Relaxed point defects in Cd2SeS (I-42d)

Each is one defect in a periodic cell, named by the atoms that it adds and removes. Nearby atoms may have rearranged, and its site needn't be the most stable one. Unless it was free, the lattice is the bulk crystal's, which may come from another functional.

Cd in place of one Se atom (Cd25S12Se11, charge +1, atomic moments summing to 0.4 μB), relaxed in r2SCAN+rVV10:
48
Lattice="2.9879 -8.9638 -5.9702 2.9879 8.9638 -5.9702 8.9638 -2.9879 5.9702" pbc="T T T"
Cd 5.996 -0.004 -11.895
Se 5.943 -2.902 -9.017
Cd 4.5 -4.498 -7.46
Cd 7.456 -1.374 -7.466
Cd 4.507 1.406 -7.464
S 6.074 -5.84 -6.006
Se 2.993 -2.953 -5.958
Se 8.97 -2.954 -5.997
S 5.975 0.009 -5.957
S 11.975 0.01 -5.913
Se 8.968 2.985 -5.932
S 5.965 5.932 -5.931
Cd 4.782 -7.374 -4.496
Cd 13.125 -4.601 -4.509
Cd 4.581 -1.473 -4.468
Cd 10.527 -1.505 -4.474
Cd 7.375 1.492 -4.461
Cd 4.503 4.458 -4.45
Cd 7.439 -4.405 -4.434
Se 3.036 -6.015 -3.005
Se 8.973 -5.975 -2.967
S 5.95 -2.98 -2.963
S 11.956 -2.975 -2.987
Se 8.958 -0.009 -2.995
Se 2.987 0.062 -2.976
S 5.956 2.991 -3.001
S 11.945 2.974 -2.981
Se 8.939 5.91 -3.009
S 6.022 -8.952 -2.941
Cd 10.221 -10.237 -1.666
Cd 1.743 -1.796 -1.704
Cd 4.503 -4.432 -1.477
Cd 10.462 -4.381 -1.493
Cd 7.461 -1.571 -1.503
Cd 10.457 1.538 -1.497
Cd 4.517 1.608 -1.454
Cd 7.421 4.376 -1.479
Cd 7.486 -7.527 -1.441
S 8.96 -2.977 -0.016
Se 5.944 -0.04 0.008
Se 11.949 -0.022 -0.009
S 8.857 2.86 -0.049
Cd 10.438 -7.469 1.51
Cd 7.593 -4.477 1.465
Cd 4.366 -1.497 1.506
Cd 10.34 -1.485 1.466
Cd 7.499 1.423 1.527
S 8.983 -0.016 3.041

Cd in place of one Se atom (Cd25S12Se11, charge +3, atomic moments summing to 0.5 μB), relaxed in r2SCAN+rVV10:
48
Lattice="2.9879 -8.9638 -5.9702 2.9879 8.9638 -5.9702 8.9638 -2.9879 5.9702" pbc="T T T"
Se 6.038 -2.979 -8.929
S 9.002 -0.004 -8.919
Se 5.902 3.025 -8.899
Cd 4.492 -4.492 -7.389
Cd 7.456 -1.348 -7.42
Cd 4.496 1.365 -7.401
S 5.993 -5.947 -5.97
Se 8.954 -2.952 -5.982
Se 2.988 -2.902 -5.951
Se 8.941 2.937 -5.987
S 5.977 0.002 -5.929
S 11.966 0.004 -5.929
Se 3.003 2.942 -5.932
S 6.008 5.945 -5.873
Cd 7.405 -4.425 -4.477
Cd 10.522 -1.505 -4.493
Cd 7.371 1.494 -4.456
Cd 4.541 4.432 -4.458
Cd 4.589 -1.463 -4.43
Cd 13.144 -4.717 -4.172
Cd 4.867 -7.109 -4.116
Se 8.988 -5.946 -3.001
S 5.949 -3.007 -2.973
S 11.96 -2.931 -2.99
Se 8.932 -0.043 -3.028
S 5.94 2.949 -2.985
Se 8.987 5.919 -3.008
Se 2.983 0.049 -2.942
S 11.881 3.001 -2.943
Cd 10.257 -10.069 -1.744
Cd 1.812 -1.832 -1.686
Cd 7.53 -7.524 -1.476
Cd 4.502 -4.393 -1.456
Cd 10.456 -4.353 -1.506
Cd 7.473 -1.622 -1.531
Cd 10.457 1.357 -1.505
Cd 7.304 4.4 -1.511
Cd 4.509 1.57 -1.428
Cd 10.762 4.782 -1.211
S 9.011 3.021 -0.105
S 8.985 -2.958 -0.014
Se 6.057 0.001 -0.005
Cd 7.576 -4.513 1.305
Cd 10.439 -7.449 1.428
Cd 4.379 -1.368 1.415
Cd 10.356 -1.506 1.499
Cd 7.552 1.511 1.509
S 9.037 0.069 2.986

Cd in place of one Se atom (Cd25S12Se11, charge -1, atomic moments summing to 0.5 μB), relaxed in r2SCAN+rVV10:
48
Lattice="2.9879 -8.9638 -5.9702 2.9879 8.9638 -5.9702 8.9638 -2.9879 5.9702" pbc="T T T"
Se 5.797 -2.669 -9.275
Cd 4.494 -4.452 -7.7
Cd 7.452 -1.421 -7.619
Cd 4.478 1.464 -7.498
S 6.066 -5.769 -6.131
Se 9.031 -2.904 -6.056
S 6.007 0.011 -6.06
Se 3.045 -2.991 -6.015
Cd 3.257 8.4 -5.506
Cd 12.565 -3.941 -4.985
Cd 4.761 -7.441 -4.735
Cd 4.645 -1.496 -4.551
Cd 7.5 -4.416 -4.54
Cd 7.327 1.55 -4.541
Cd 4.457 4.619 -4.514
Cd 10.423 -1.295 -4.434
Se 3.102 -6.064 -3.053
Se 3.07 -0.002 -3.062
S 5.874 3.037 -3.082
S 6.059 -8.926 -2.995
Se 8.993 -5.968 -3.003
S 6.035 -2.99 -3.027
S 11.723 -2.851 -2.86
Se 8.858 0.136 -2.915
Se 9.016 5.949 -2.933
Cd 4.614 -4.521 -1.568
Cd 7.432 4.32 -1.582
Cd 7.554 -7.585 -1.494
Cd 1.756 -1.646 -1.476
Cd 7.443 -1.565 -1.464
Cd 4.503 1.59 -1.513
Cd 10.488 1.682 -1.455
Cd 10.389 -4.407 -1.396
Cd 10.373 -10.834 -0.908
Se 6.073 -6.022 0.022
S 3.185 -3.167 0.003
Se 5.923 -0.013 0.03
Se 11.899 0 0.026
S 8.753 2.82 0.028
S 9.004 -8.91 0.076
S 8.92 -2.956 0.062
Cd 10.483 -7.47 1.529
Cd 4.409 -1.563 1.538
Cd 7.594 -4.516 1.557
Cd 10.309 -1.456 1.589
Cd 7.555 1.267 1.675
S 9.071 -5.978 3.012
S 8.871 -0.216 3.27

One interstitial Cd atom (Cd65S32Se32, charge +2), relaxed in r2SCAN+rVV10:
129
Lattice="0 -11.9517 -11.9404 -11.9517 0 -11.9404 11.9517 0 -11.9404" pbc="T T T"
Cd -1.476 -10.5 -31.323
S -0.005 -11.94 -29.837
Cd -4.567 -10.457 -28.356
Cd 1.444 -10.454 -28.354
Cd -1.385 -7.48 -28.395
S -0.002 -8.969 -26.874
Cd -1.494 -4.401 -25.598
Cd 1.645 -7.678 -25.501
Cd -7.466 -10.37 -25.372
Cd -1.476 -10.412 -25.39
Cd 4.526 -10.386 -25.379
Cd -4.494 -7.592 -25.394
S -8.955 -8.968 -23.886
S -3.011 -9.012 -23.92
S 3.023 -8.979 -23.872
Se 0.041 -5.997 -23.927
S -2.96 -2.994 -23.854
Cd -4.399 -10.502 -22.386
Cd 1.6 -10.486 -22.403
Cd -10.347 -10.428 -22.368
Cd 7.556 -10.413 -22.387
Cd -1.561 -7.689 -22.402
Cd -7.586 -7.484 -22.375
Cd 4.444 -7.477 -22.391
Cd -4.655 -4.478 -22.388
Cd -1.466 -4.478 -22.386
Cd 1.774 -4.481 -22.383
Cd -1.548 -1.27 -22.369
S -8.93 -11.936 -20.901
S 2.994 -11.945 -20.891
S 8.945 -11.902 -20.859
Se -11.939 -8.955 -20.895
Se -5.949 -8.951 -20.92
Se 0.052 -8.996 -20.861
Se 5.985 -8.962 -20.877
S -2.962 -5.962 -20.924
S 3.028 -6.006 -20.872
Se 0.044 -2.965 -20.846
Cd -1.493 -10.576 -19.397
Cd -7.425 -10.525 -19.393
Cd 4.487 -10.546 -19.4
Cd -10.441 -7.383 -19.403
Cd 1.533 -7.4 -19.372
Cd 7.49 -7.372 -19.407
Cd -7.501 -4.58 -19.381
Cd 4.528 -4.567 -19.399
Cd -4.49 -1.37 -19.381
Cd -4.516 -7.437 -19.345
Cd 1.648 -1.277 -19.257
Cd -1.493 -4.562 -19.172
S -5.951 -11.95 -17.908
S 0.021 -11.947 -17.919
S 5.972 -11.941 -17.903
Se -8.94 -8.959 -17.914
Se -2.954 -8.96 -17.913
Se 3.006 -8.976 -17.898
Se 8.958 -8.96 -17.903
S -5.958 -5.957 -17.918
S 0.045 -6.008 -17.869
S 5.987 -5.987 -17.91
Se 3.016 -3.014 -17.889
Se -3.02 -2.941 -17.866
Cd -10.526 -4.483 -16.461
Cd 7.38 -4.471 -16.453
Cd -4.546 -10.455 -16.417
Cd 1.411 -10.458 -16.416
Cd -7.349 -7.475 -16.425
Cd -1.4 -7.482 -16.375
Cd 4.579 -7.471 -16.418
Cd -4.572 -4.49 -16.379
Cd 1.426 -4.481 -16.368
Cd -7.371 -1.492 -16.415
Cd -1.388 -1.481 -16.373
Cd 4.604 -1.485 -16.406
Se 8.932 -6.02 -14.971
Se 3.006 -11.941 -14.94
S -5.95 -8.963 -14.928
S 0.023 -8.967 -14.918
S 5.97 -8.974 -14.935
Se -8.937 -5.951 -14.945
Se -2.972 -5.969 -14.92
Se 3 -5.994 -14.922
S -5.966 -2.976 -14.925
S 0.012 -2.985 -14.913
S 5.996 -3.003 -14.918
Se -2.996 -0.001 -14.93
Se 3.011 -0.003 -14.922
Cd 4.451 -4.38 -13.452
Cd -10.418 -1.566 -13.461
Cd 7.437 -1.522 -13.486
Cd -1.491 -10.338 -13.436
Cd -4.462 -7.552 -13.431
Cd 1.499 -7.554 -13.418
Cd -7.424 -4.396 -13.432
Cd -1.48 -4.393 -13.416
Cd -4.465 -1.59 -13.423
Cd 1.509 -1.578 -13.429
Se 0.057 -11.916 -11.979
Se 5.929 -6.023 -11.996
S -8.926 -2.96 -11.963
Se -5.972 -0.003 -11.958
S -2.973 -8.954 -11.937
Se -5.952 -5.974 -11.94
Se 0.014 -5.974 -11.939
S -2.974 -2.987 -11.939
S 2.993 -2.989 -11.939
Se 0.01 -0.007 -11.942
Se 6.002 -0.009 -11.917
Cd 4.363 -1.476 -10.458
Cd -1.566 -7.456 -10.445
Cd -4.369 -4.481 -10.445
Cd 1.582 -4.481 -10.446
Cd -7.512 -1.486 -10.437
Cd -1.568 -1.506 -10.445
S -2.973 -5.975 -8.957
S 2.994 -5.972 -8.958
Se -5.952 -2.989 -8.955
Se 0.013 -2.989 -8.958
S -2.974 -0.008 -8.96
Se 5.927 -2.936 -8.902
Cd -1.48 -4.57 -7.475
Cd -4.463 -1.409 -7.46
Cd 1.497 -1.409 -7.473
S 0.012 -5.978 -5.983
Se -2.972 -2.993 -5.977
Se 2.998 -2.969 -5.973
Cd -1.4 -1.48 -4.516
S 0.043 -2.957 -3.027
Se -2.954 0 -2.985

One Cd vacancy (Cd63S32Se32, charge -2), relaxed in r2SCAN+rVV10:
127
Lattice="0 -11.9517 -11.9404 -11.9517 0 -11.9404 11.9517 0 -11.9404" pbc="T T T"
Cd -1.377 -10.453 -31.465
S -0.004 -11.95 -29.881
Se -2.965 -8.99 -29.88
Cd 1.411 -10.456 -28.411
Cd -4.564 -10.449 -28.365
Cd -1.414 -7.474 -28.378
S -5.983 -8.976 -26.866
S 0.001 -8.971 -26.88
Se -2.987 -5.98 -26.861
Cd -1.504 -10.369 -25.384
Cd 4.487 -10.376 -25.38
Cd -4.511 -7.553 -25.366
Cd 1.487 -7.554 -25.383
Cd -1.495 -4.378 -25.368
Cd -7.554 -10.289 -25.3
Se -6.01 -11.95 -23.888
Se 5.98 -11.949 -23.874
S -3 -8.97 -23.883
S 2.987 -8.963 -23.884
Se 0.001 -5.974 -23.878
S -2.979 -2.975 -23.867
S -9.084 -9.089 -23.779
Se -5.996 -5.993 -23.848
Se -11.768 -11.781 -23.669
Cd -1.49 -1.396 -22.485
Cd -4.447 -10.46 -22.389
Cd 1.579 -10.459 -22.386
Cd 7.601 -10.457 -22.384
Cd -7.665 -7.57 -22.447
Cd -1.594 -7.468 -22.392
Cd 4.4 -7.462 -22.384
Cd -4.397 -4.478 -22.392
Cd 1.575 -4.44 -22.378
Se -11.753 -9.143 -21.099
S -9.091 -11.815 -21.001
S -3.001 -11.95 -20.898
Se -6.007 -8.97 -20.892
Se -0.006 -8.965 -20.893
Se 5.981 -8.967 -20.898
S -8.977 -6.002 -20.895
S -2.994 -5.979 -20.891
S 2.984 -5.97 -20.896
Se -5.978 -2.991 -20.882
Se -0.013 -2.967 -20.895
S -2.963 -0.002 -20.898
Cd -7.55 -10.632 -19.473
Cd -10.569 -7.487 -19.507
Cd 1.558 -1.323 -19.491
Cd -1.507 -10.551 -19.392
Cd 4.487 -10.542 -19.393
Cd -4.51 -7.403 -19.419
Cd 1.494 -7.376 -19.393
Cd 7.488 -7.385 -19.395
Cd -7.495 -4.6 -19.419
Cd -1.484 -4.555 -19.416
Cd 4.484 -4.545 -19.404
Cd -4.456 -1.388 -19.417
S -5.983 -11.942 -17.91
S -0.002 -11.95 -17.899
Se -8.967 -8.96 -17.946
Se -2.992 -8.958 -17.906
Se 2.981 -8.967 -17.902
S -11.937 -5.99 -17.922
S -5.981 -5.978 -17.911
S -0.013 -5.982 -17.905
S 5.973 -5.976 -17.914
Se -8.961 -2.995 -17.91
Se -2.994 -2.992 -17.909
Se 2.966 -2.977 -17.927
S -5.975 -0.009 -17.91
Cd -4.564 -10.469 -16.405
Cd 1.407 -10.462 -16.367
Cd -7.405 -7.491 -16.438
Cd -1.394 -7.492 -16.385
Cd 4.564 -7.464 -16.398
Cd -10.559 -4.479 -16.409
Cd -4.579 -4.484 -16.416
Cd 1.41 -4.482 -16.418
Cd 7.382 -4.483 -16.413
Cd -7.406 -1.477 -16.393
Cd -1.392 -1.475 -16.447
Cd 4.563 -1.504 -16.433
Se -2.967 -11.929 -14.893
S -5.974 -8.957 -14.924
S -0.006 -8.971 -14.897
Se -8.959 -5.972 -14.925
Se -2.994 -5.976 -14.927
Se 2.966 -5.987 -14.913
S -11.936 -2.97 -14.903
S -5.982 -2.99 -14.925
S -0.013 -2.986 -14.932
S 5.971 -2.99 -14.919
Se -8.97 -0.006 -14.893
Se -2.991 -0.01 -14.932
Se 2.981 0.001 -14.936
Cd -4.455 -7.578 -13.41
Cd -7.494 -4.366 -13.41
Cd -1.483 -4.413 -13.415
Cd 4.482 -4.423 -13.426
Cd -4.509 -1.565 -13.414
Cd 1.494 -1.59 -13.44
Cd 7.484 -1.58 -13.431
Cd -1.381 -10.464 -13.304
Cd 1.556 -7.64 -13.346
Cd -10.563 -1.472 -13.312
Se -5.977 -5.975 -11.951
S -2.96 -8.962 -11.933
Se -0.013 -6.003 -11.94
S -8.975 -2.962 -11.937
S -2.995 -2.99 -11.946
S 2.983 -2.997 -11.939
Se -0.005 -0.003 -11.944
Cd 1.573 -4.528 -10.454
Cd -4.395 -4.489 -10.436
Cd -1.594 -1.501 -10.442
Cd 4.399 -1.505 -10.446
Cd -7.664 -1.392 -10.378
Cd -1.483 -7.574 -10.336
S -2.974 -5.992 -8.966
Se -5.996 -2.972 -8.986
Se -0.001 -2.995 -8.959
S 2.986 -0.004 -8.952
Cd -1.496 -4.586 -7.457
Cd -4.508 -1.415 -7.464
Cd 1.486 -1.414 -7.45
Se -2.987 -2.984 -5.968
Cd -1.411 -1.492 -4.447
